Relaxed structures from a DFT study of interstitial Si at the Frank partial of interstitial type in Si (Fd-3m)

They can include metastable forms and reference structures, such as a clean host or a free molecule. Learned potentials proposed many of the starting structures, and made any amorphous part.

The defect in the dipole's cell (Si625), relaxed in r2SCAN:
625
Lattice="20.0514 -20.3168 -0.0005 20.2121 20.3168 -0.0013 0 0 15.3992" pbc="T T T"
Si 25.356 -12.405 0.02
Si 18.655 -9.757 0.018
Si 14.121 -9.161 0.004
Si 20.904 -9.009 0.039
Si 14.14 -6.77 0.042
Si 25.554 6.813 0.046
Si 18.799 9.019 0.038
Si 25.575 9.201 0.003
Si 21.045 9.774 0.017
Si 14.339 12.387 0.022
Si 25.372 -10.064 0.059
Si 27.657 -9.542 0.104
Si 27.66 -7.162 0.122
Si 20.935 -6.657 0.078
Si 23.217 -5.969 0.098
Si 16.377 -5.899 0.067
Si 23.267 -3.589 0.138
Si 16.391 -3.52 0.118
Si 11.803 -2.814 0.119
Si 18.67 -2.739 0.128
Si 21.036 2.753 0.128
Si 23.31 3.544 0.12
Si 16.453 3.598 0.14
Si 23.325 5.924 0.068
Si 16.497 5.973 0.099
Si 9.778 6.547 0.132
Si 18.774 6.668 0.079
Si 12.046 7.117 0.12
Si 12.047 9.492 0.106
Si 14.326 10.043 0.059
Si 29.953 -6.702 0.177
Si 25.558 -2.871 0.173
Si 18.715 -0.367 0.191
Si 20.989 0.381 0.192
Si 14.168 2.884 0.167
Si 27.851 2.915 0.168
Si 9.757 4.153 0.176
Si 29.993 -4.356 0.257
Si 25.508 -0.442 0.292
Si 14.178 0.465 0.279
Si 11.916 -0.301 0.425
Si 27.718 0.439 0.514
Si 8.295 -1.339 1.468
Si 6.007 -1.136 1.591
Si 33.613 -1.13 1.602
Si 33.704 1.137 1.595
Si 31.446 1.458 1.585
Si 19.743 -19.148 1.747
Si 35.754 -1.945 1.704
Si 5.949 1.124 1.65
Si 3.839 1.953 1.735
Si 37.81 1.98 1.731
Si 22.076 18.352 1.727
Si 19.927 19.158 1.743
Si 17.558 -15.995 1.835
Si 6.385 -4.761 1.839
Si 8.504 -3.632 1.839
Si 33.322 4.815 1.842
Si 19.931 15.216 1.849
Si 22.124 16.012 1.831
Si 24.115 -16.065 1.867
Si 19.753 -15.204 1.852
Si 26.441 -13.262 1.945
Si 13.09 -13.182 1.87
Si 19.755 -12.873 1.897
Si 15.273 -12.219 1.889
Si 21.989 -12.147 1.919
Si 15.28 -9.865 1.926
Si 10.811 -9.565 1.893
Si 17.509 -9.014 1.947
Si 10.859 -7.188 1.888
Si 33.342 -4.742 1.911
Si 35.63 -4.252 1.87
Si 31.192 3.741 1.87
Si 6.36 4.731 1.897
Si 28.835 7.235 1.895
Si 22.193 9.038 1.946
Si 28.886 9.61 1.894
Si 24.419 9.903 1.926
Si 17.705 12.151 1.917
Si 24.429 12.258 1.886
Si 19.937 12.885 1.894
Si 13.256 13.242 1.948
Si 26.613 13.232 1.865
Si 28.744 -10.458 2.034
Si 22.014 -9.812 1.961
Si 24.29 -9.188 1.985
Si 24.316 -6.823 2.021
Si 17.528 -6.654 1.988
Si 26.597 -6.211 2.046
Si 12.983 -6.03 1.971
Si 19.792 -5.881 2.006
Si 12.972 -3.596 2.034
Si 19.825 -3.517 2.049
Si 15.235 -2.741 2.049
Si 19.883 3.53 2.05
Si 19.916 5.893 2.007
Si 26.701 6.098 1.988
Si 13.112 6.189 2.049
Si 22.175 6.677 1.989
Si 15.39 6.817 2.021
Si 8.694 7.481 2.042
Si 15.413 9.18 1.986
Si 17.685 9.816 1.96
Si 31.025 -7.579 2.079
Si 26.633 -3.8 2.087
Si 28.912 -3.179 2.122
Si 22.114 -2.785 2.067
Si 22.12 -0.407 2.13
Si 17.575 0.418 2.124
Si 17.597 2.794 2.067
Si 24.456 2.766 2.058
Si 10.792 3.146 2.135
Si 26.692 3.679 2.068
Si 13.072 3.785 2.083
Si 10.972 10.38 2.053
Si 15.309 -0.347 2.176
Si 24.377 0.364 2.187
Si 28.83 -0.709 2.404
Si 10.878 0.71 2.425
Si 8.824 -0.072 3.331
Si 30.849 0.103 3.359
Si 5.029 -1.923 3.538
Si 34.667 1.931 3.548
Si 32.507 -1.581 3.575
Si 2.874 -1.158 3.64
Si 36.793 -1.15 3.631
Si 36.816 1.164 3.648
Si 7.151 1.592 3.569
Si 20.754 -18.344 3.677
Si 2.839 1.154 3.66
Si 18.891 18.353 3.658
Si 20.829 -16.002 3.772
Si 23.047 -15.266 3.794
Si 16.465 -15.229 3.767
Si 23.079 -12.952 3.84
Si 16.432 -12.906 3.81
Si 18.645 -12.1 3.826
Si 11.958 -10.223 3.819
Si 9.71 -6.534 3.803
Si 5.179 -4.211 3.753
Si 9.729 -4.146 3.787
Si 32.245 -3.874 3.822
Si 7.444 3.875 3.818
Si 29.953 4.201 3.811
Si 34.51 4.225 3.753
Si 29.981 6.586 3.813
Si 32.124 7.732 3.799
Si 27.738 10.265 3.82
Si 21.049 12.116 3.823
Si 27.784 12.627 3.795
Si 23.259 12.931 3.804
Si 16.617 12.955 3.84
Si 16.646 15.27 3.798
Si 23.222 15.25 3.761
Si 18.859 16.011 3.772
Si 25.359 -12.398 3.87
Si 25.377 -10.055 3.908
Si 18.653 -9.759 3.868
Si 14.121 -9.161 3.854
Si 20.902 -9.011 3.889
Si 14.14 -6.77 3.892
Si 20.93 -6.66 3.929
Si 23.21 -5.973 3.949
Si 16.376 -5.9 3.917
Si 23.323 5.923 3.92
Si 16.497 5.972 3.948
Si 18.773 6.668 3.927
Si 25.549 6.821 3.906
Si 18.799 9.018 3.887
Si 25.572 9.207 3.86
Si 21.044 9.776 3.866
Si 14.327 10.044 3.91
Si 14.341 12.389 3.872
Si 27.662 -9.531 3.953
Si 27.66 -7.148 3.97
Si 29.925 -6.578 3.981
Si 29.937 -4.173 4.027
Si 23.253 -3.595 3.99
Si 16.39 -3.521 3.968
Si 25.539 -2.886 4.02
Si 11.803 -2.815 3.97
Si 18.669 -2.74 3.978
Si 18.711 -0.368 4.044
Si 20.983 0.379 4.046
Si 21.032 2.752 3.982
Si 27.889 2.847 3.966
Si 14.168 2.88 4.015
Si 23.305 3.541 3.975
Si 16.452 3.596 3.989
Si 9.757 4.152 4.026
Si 9.779 6.548 3.982
Si 12.049 7.111 3.977
Si 12.051 9.484 3.968
Si 25.523 -0.46 4.127
Si 14.178 0.462 4.128
Si 11.916 -0.302 4.274
Si 27.785 0.304 4.266
Si 8.293 -1.339 5.319
Si 31.381 1.363 5.346
Si 6.005 -1.136 5.442
Si 33.671 1.15 5.447
Si 33.726 -1.113 5.492
Si 5.951 1.124 5.499
Si 19.744 -19.149 5.599
Si 35.834 -1.947 5.58
Si 3.842 1.954 5.584
Si 37.81 1.976 5.586
Si 22.07 18.352 5.568
Si 19.918 19.157 5.579
Si 24.116 -16.064 5.717
Si 17.56 -15.998 5.684
Si 19.755 -15.205 5.702
Si 13.083 -13.204 5.718
Si 19.755 -12.874 5.747
Si 15.266 -12.229 5.738
Si 10.811 -9.565 5.743
Si 10.859 -7.188 5.738
Si 6.384 -4.758 5.688
Si 33.327 -4.736 5.749
Si 35.621 -4.248 5.716
Si 8.504 -3.631 5.688
Si 31.186 3.663 5.699
Si 6.361 4.734 5.746
Si 33.308 4.785 5.688
Si 28.833 7.234 5.746
Si 28.885 9.611 5.744
Si 24.425 12.268 5.735
Si 19.94 12.886 5.744
Si 26.611 13.236 5.714
Si 19.937 15.217 5.7
Si 22.129 16.012 5.681
Si 26.443 -13.258 5.793
Si 21.99 -12.147 5.768
Si 15.277 -9.872 5.776
Si 22.015 -9.811 5.811
Si 24.29 -9.186 5.835
Si 17.506 -9.018 5.796
Si 17.526 -6.657 5.838
Si 12.983 -6.03 5.821
Si 26.714 6.065 5.822
Si 22.169 6.68 5.837
Si 22.19 9.042 5.795
Si 15.416 9.179 5.834
Si 17.688 9.814 5.809
Si 24.411 9.917 5.774
Si 17.709 12.15 5.765
Si 13.254 13.252 5.793
Si 28.744 -10.452 5.881
Si 31.005 -7.507 5.89
Si 24.314 -6.822 5.872
Si 26.595 -6.206 5.897
Si 19.788 -5.883 5.857
Si 26.631 -3.795 5.937
Si 12.973 -3.596 5.885
Si 19.821 -3.519 5.9
Si 22.109 -2.788 5.919
Si 15.235 -2.741 5.901
Si 17.593 2.794 5.918
Si 24.468 2.755 5.9
Si 19.877 3.531 5.899
Si 26.728 3.621 5.887
Si 13.074 3.777 5.932
Si 19.912 5.895 5.856
Si 13.116 6.176 5.897
Si 15.391 6.815 5.87
Si 8.697 7.486 5.891
Si 10.961 10.426 5.88
Si 28.908 -3.155 5.994
Si 22.131 -0.41 5.975
Si 15.306 -0.347 6.027
Si 17.57 0.418 5.975
Si 24.398 0.356 6.028
Si 10.792 3.144 5.985
Si 28.816 -0.707 6.279
Si 10.877 0.709 6.275
Si 8.823 -0.072 7.182
Si 30.859 0.086 7.204
Si 5.02 -1.923 7.387
Si 32.527 -1.588 7.407
Si 7.15 1.592 7.42
Si 34.639 1.936 7.402
Si 20.76 -18.345 7.525
Si 2.862 -1.159 7.488
Si 36.844 -1.145 7.501
Si 2.844 1.153 7.508
Si 36.796 1.168 7.497
Si 18.928 18.353 7.518
Si 20.829 -16.003 7.623
Si 23.046 -15.266 7.645
Si 16.466 -15.23 7.615
Si 5.179 -4.21 7.604
Si 9.728 -4.145 7.637
Si 29.964 4.181 7.645
Si 34.51 4.229 7.603
Si 32.124 7.726 7.645
Si 27.783 12.63 7.644
Si 16.646 15.268 7.64
Si 23.223 15.251 7.614
Si 18.859 16.012 7.618
Si 23.079 -12.953 7.69
Si 16.432 -12.907 7.658
Si 25.359 -12.399 7.719
Si 18.645 -12.1 7.675
Si 11.958 -10.227 7.667
Si 18.653 -9.76 7.718
Si 14.121 -9.162 7.703
Si 20.902 -9.012 7.739
Si 14.14 -6.771 7.742
Si 9.709 -6.532 7.652
Si 32.249 -3.875 7.672
Si 7.443 3.875 7.667
Si 29.987 6.571 7.655
Si 25.547 6.824 7.727
Si 18.799 9.019 7.738
Si 25.572 9.21 7.694
Si 21.044 9.776 7.717
Si 27.736 10.27 7.666
Si 21.049 12.117 7.674
Si 14.343 12.387 7.714
Si 23.259 12.932 7.658
Si 16.619 12.953 7.685
Si 25.376 -10.055 7.758
Si 27.662 -9.531 7.802
Si 27.66 -7.147 7.818
Si 20.929 -6.66 7.779
Si 29.925 -6.573 7.829
Si 23.208 -5.973 7.8
Si 16.376 -5.9 7.767
Si 23.252 -3.595 7.842
Si 16.391 -3.521 7.819
Si 11.803 -2.814 7.82
Si 18.67 -2.74 7.83
Si 21.033 2.753 7.825
Si 27.893 2.843 7.824
Si 23.306 3.543 7.811
Si 16.452 3.597 7.84
Si 23.322 5.925 7.762
Si 16.497 5.973 7.799
Si 9.779 6.547 7.83
Si 18.773 6.668 7.778
Si 12.048 7.111 7.81
Si 12.05 9.484 7.785
Si 14.327 10.043 7.754
Si 29.94 -4.167 7.89
Si 25.537 -2.886 7.871
Si 18.713 -0.368 7.89
Si 20.986 0.379 7.888
Si 14.168 2.88 7.868
Si 9.757 4.152 7.875
Si 25.525 -0.46 7.983
Si 14.177 0.462 7.98
Si 11.915 -0.302 8.125
Si 27.786 0.306 8.139
Si 8.289 -1.34 9.168
Si 31.355 1.354 9.202
Si 6 -1.136 9.291
Si 33.739 -1.132 9.325
Si 33.649 1.134 9.298
Si 19.747 -19.149 9.443
Si 35.848 -1.951 9.424
Si 5.95 1.124 9.351
Si 3.84 1.952 9.435
Si 37.815 1.978 9.425
Si 22.075 18.352 9.429
Si 19.926 19.158 9.446
Si 17.558 -15.997 9.535
Si 6.383 -4.759 9.54
Si 8.504 -3.632 9.539
Si 31.196 3.659 9.539
Si 33.309 4.791 9.535
Si 19.933 15.217 9.55
Si 22.126 16.013 9.533
Si 24.114 -16.066 9.567
Si 19.753 -15.206 9.552
Si 26.44 -13.263 9.642
Si 13.083 -13.2 9.567
Si 19.754 -12.875 9.596
Si 15.267 -12.228 9.587
Si 21.988 -12.149 9.618
Si 15.278 -9.871 9.625
Si 10.811 -9.564 9.589
Si 17.507 -9.017 9.646
Si 10.859 -7.188 9.586
Si 33.342 -4.744 9.592
Si 35.632 -4.252 9.561
Si 6.359 4.731 9.595
Si 26.701 6.102 9.649
Si 28.836 7.238 9.583
Si 22.193 9.039 9.644
Si 28.886 9.612 9.587
Si 24.419 9.903 9.623
Si 17.706 12.152 9.616
Si 24.428 12.258 9.585
Si 19.937 12.886 9.595
Si 13.263 13.243 9.636
Si 26.612 13.233 9.565
Si 28.743 -10.46 9.728
Si 22.012 -9.813 9.66
Si 24.288 -9.19 9.686
Si 31.028 -7.578 9.694
Si 24.312 -6.826 9.722
Si 17.528 -6.656 9.689
Si 26.591 -6.216 9.748
Si 12.983 -6.03 9.67
Si 19.791 -5.881 9.708
Si 12.972 -3.595 9.735
Si 24.459 2.771 9.741
Si 19.883 3.53 9.748
Si 26.696 3.687 9.694
Si 19.916 5.894 9.706
Si 13.112 6.189 9.744
Si 22.175 6.677 9.686
Si 15.39 6.818 9.72
Si 8.693 7.48 9.74
Si 15.413 9.181 9.683
Si 17.685 9.816 9.659
Si 10.971 10.38 9.707
Si 26.624 -3.806 9.785
Si 19.827 -3.517 9.752
Si 22.117 -2.785 9.773
Si 15.235 -2.741 9.751
Si 22.123 -0.406 9.82
Si 17.575 0.418 9.824
Si 17.597 2.794 9.767
Si 10.792 3.146 9.834
Si 13.072 3.785 9.781
Si 28.898 -3.186 9.868
Si 15.309 -0.347 9.877
Si 24.381 0.37 9.865
Si 10.876 0.709 10.124
Si 28.817 -0.707 10.163
Si 8.822 -0.073 11.03
Si 30.866 0.045 11.074
Si 5.025 -1.924 11.24
Si 32.526 -1.611 11.234
Si 34.659 1.941 11.223
Si 2.869 -1.158 11.345
Si 36.809 1.169 11.336
Si 7.15 1.592 11.27
Si 20.753 -18.347 11.376
Si 36.819 -1.145 11.361
Si 2.839 1.153 11.36
Si 18.909 18.355 11.377
Si 20.826 -16.005 11.473
Si 23.043 -15.27 11.495
Si 16.463 -15.228 11.466
Si 23.074 -12.959 11.54
Si 16.432 -12.905 11.508
Si 18.646 -12.099 11.525
Si 11.958 -10.22 11.516
Si 9.71 -6.535 11.501
Si 5.178 -4.211 11.455
Si 9.728 -4.146 11.487
Si 32.241 -3.902 11.509
Si 7.443 3.875 11.517
Si 29.971 4.209 11.479
Si 34.506 4.23 11.451
Si 29.987 6.589 11.499
Si 32.126 7.735 11.493
Si 27.739 10.263 11.516
Si 21.049 12.115 11.523
Si 27.784 12.625 11.494
Si 23.259 12.928 11.506
Si 16.617 12.954 11.538
Si 23.222 15.248 11.463
Si 16.645 15.268 11.492
Si 18.857 16.012 11.471
Si 25.353 -12.409 11.568
Si 25.368 -10.069 11.607
Si 18.655 -9.757 11.567
Si 14.122 -9.16 11.553
Si 20.905 -9.008 11.589
Si 14.14 -6.769 11.592
Si 20.937 -6.655 11.629
Si 29.943 -6.719 11.621
Si 16.377 -5.899 11.617
Si 27.86 2.958 11.612
Si 23.325 5.924 11.615
Si 16.497 5.974 11.648
Si 18.774 6.668 11.627
Si 25.555 6.811 11.589
Si 18.798 9.019 11.587
Si 25.576 9.199 11.552
Si 12.048 9.493 11.646
Si 21.044 9.775 11.566
Si 14.326 10.045 11.607
Si 14.341 12.389 11.568
Si 27.651 -9.55 11.652
Si 27.652 -7.173 11.664
Si 23.219 -5.965 11.652
Si 29.959 -4.38 11.651
Si 23.275 -3.582 11.697
Si 16.391 -3.52 11.668
Si 25.569 -2.859 11.722
Si 11.803 -2.814 11.669
Si 18.67 -2.739 11.679
Si 18.715 -0.367 11.742
Si 20.989 0.381 11.741
Si 21.036 2.753 11.677
Si 14.168 2.884 11.716
Si 23.311 3.544 11.666
Si 16.453 3.598 11.689
Si 9.757 4.153 11.725
Si 9.778 6.548 11.68
Si 12.047 7.118 11.666
Si 25.516 -0.418 11.816
Si 14.178 0.465 11.828
Si 27.715 0.524 11.873
Si 11.916 -0.301 11.974
Si 8.293 -1.34 13.018
Si 31.434 1.412 13
Si 6.006 -1.137 13.142
Si 33.7 1.146 13.129
Si 33.698 -1.121 13.176
Si 5.95 1.124 13.2
Si 19.74 -19.149 13.297
Si 35.814 -1.944 13.291
Si 3.84 1.952 13.285
Si 37.806 1.979 13.278
Si 22.072 18.351 13.279
Si 19.922 19.157 13.297
Si 24.114 -16.066 13.417
Si 17.557 -15.996 13.385
Si 19.752 -15.206 13.402
Si 13.083 -13.193 13.416
Si 19.753 -12.875 13.446
Si 15.268 -12.224 13.437
Si 10.811 -9.565 13.441
Si 10.859 -7.188 13.437
Si 6.384 -4.761 13.389
Si 33.331 -4.741 13.443
Si 35.623 -4.249 13.412
Si 8.504 -3.633 13.388
Si 31.183 3.693 13.394
Si 6.36 4.731 13.446
Si 33.306 4.801 13.384
Si 28.838 7.232 13.438
Si 28.886 9.608 13.441
Si 24.428 12.258 13.435
Si 19.937 12.885 13.445
Si 26.612 13.232 13.414
Si 19.932 15.216 13.401
Si 22.125 16.011 13.383
Si 26.441 -13.262 13.493
Si 21.988 -12.149 13.468
Si 15.279 -9.868 13.475
Si 22.013 -9.814 13.51
Si 24.288 -9.195 13.535
Si 17.508 -9.016 13.496
Si 17.529 -6.655 13.537
Si 12.983 -6.03 13.52
Si 30.312 -1.712 13.458
Si 26.711 6.08 13.522
Si 22.175 6.677 13.537
Si 22.193 9.039 13.495
Si 15.413 9.181 13.534
Si 17.686 9.815 13.509
Si 24.418 9.903 13.474
Si 17.705 12.15 13.467
Si 13.257 13.244 13.496
Si 28.743 -10.459 13.581
Si 31.017 -7.553 13.585
Si 24.32 -6.832 13.571
Si 26.6 -6.214 13.594
Si 19.792 -5.88 13.557
Si 26.651 -3.796 13.641
Si 12.972 -3.595 13.584
Si 19.827 -3.516 13.599
Si 22.117 -2.782 13.619
Si 15.235 -2.74 13.599
Si 17.597 2.795 13.617
Si 24.467 2.769 13.6
Si 19.883 3.531 13.598
Si 26.72 3.65 13.585
Si 13.073 3.786 13.632
Si 19.916 5.894 13.556
Si 13.113 6.189 13.596
Si 15.39 6.817 13.57
Si 8.694 7.48 13.591
Si 10.967 10.398 13.579
Si 29.007 -3.61 13.687
Si 22.133 -0.405 13.674
Si 15.308 -0.346 13.726
Si 17.574 0.419 13.673
Si 24.395 0.372 13.729
Si 10.792 3.147 13.684
Si 28.719 -0.126 13.94
Si 10.878 0.711 13.974
Si 8.824 -0.072 14.88
Si 32.347 -1.576 15.006
Si 30.803 0.387 14.961
Si 5.026 -1.925 15.089
Si 7.15 1.592 15.119
Si 34.653 1.945 15.086
Si 20.754 -18.345 15.225
Si 2.87 -1.159 15.192
Si 36.817 -1.143 15.211
Si 2.84 1.153 15.209
Si 36.804 1.172 15.195
Si 18.906 18.354 15.228
Si 20.827 -16.004 15.322
Si 23.044 -15.268 15.344
Si 16.462 -15.227 15.315
Si 5.179 -4.212 15.304
Si 9.729 -4.146 15.336
Si 34.503 4.236 15.301
Si 32.124 7.731 15.347
Si 27.784 12.625 15.344
Si 23.222 15.248 15.313
Si 16.639 15.267 15.342
Si 18.852 16.011 15.32
Si 23.076 -12.956 15.39
Si 16.432 -12.904 15.358
Si 18.645 -12.098 15.375
Si 11.957 -10.223 15.367
Si 9.71 -6.535 15.352
Si 32.263 -3.899 15.379
Si 7.444 3.875 15.367
Si 29.958 4.191 15.354
Si 29.982 6.58 15.357
Si 27.739 10.263 15.367
Si 21.049 12.115 15.373
Si 23.26 12.927 15.356
Si 16.615 12.953 15.389
